Relaxed surfaces of B2N2Se (P1)

Miller indices refer to the conventional cell with roughly a = 5.0 Å, b = 6.6 Å, c = 8.7 Å, alpha = 103.8°, beta = 92.2°, gamma = 100.9°. A slab's termination, or an adsorbate's site, needn't be the most stable one. Unless it was free, the lattice is the bulk crystal's, which may come from another functional.

A (001) slab (12 B, 12 N and 6 Se atoms), relaxed in r2SCAN with the first 15 atoms held:
30
Lattice="4.9935 0 0 -1.2484 6.4959 0 0 0 27.3676" pbc="T T F"
B 1.025 0.116 11.974
B 3.521 0.116 11.97
N 1.025 1.559 11.985
N 3.522 1.56 11.973
B -0.223 2.282 11.978
B 2.273 2.282 11.978
N -0.223 3.725 11.974
N 2.273 3.725 11.975
B 1.025 4.447 11.967
B 3.521 4.446 11.968
N 1.025 5.89 11.96
N 3.521 5.89 11.966
Se -0.556 5.557 15.382
Se 4.021 0.58 16.049
Se 1.106 5.742 17.032
Se 0.937 1.735 6.903
Se 4.269 2.887 8.1
Se 2.6 1.283 8.498
B 2.04 0.245 20.405
B 4.539 0.245 20.405
N 2.041 1.688 20.403
N 4.538 1.688 20.403
B 0.793 2.409 20.4
B 3.29 2.409 20.401
N 0.793 3.853 20.403
N 3.29 3.853 20.403
B -0.456 4.575 20.407
B 2.041 4.574 20.405
N -0.456 6.018 20.413
N 2.041 6.018 20.406
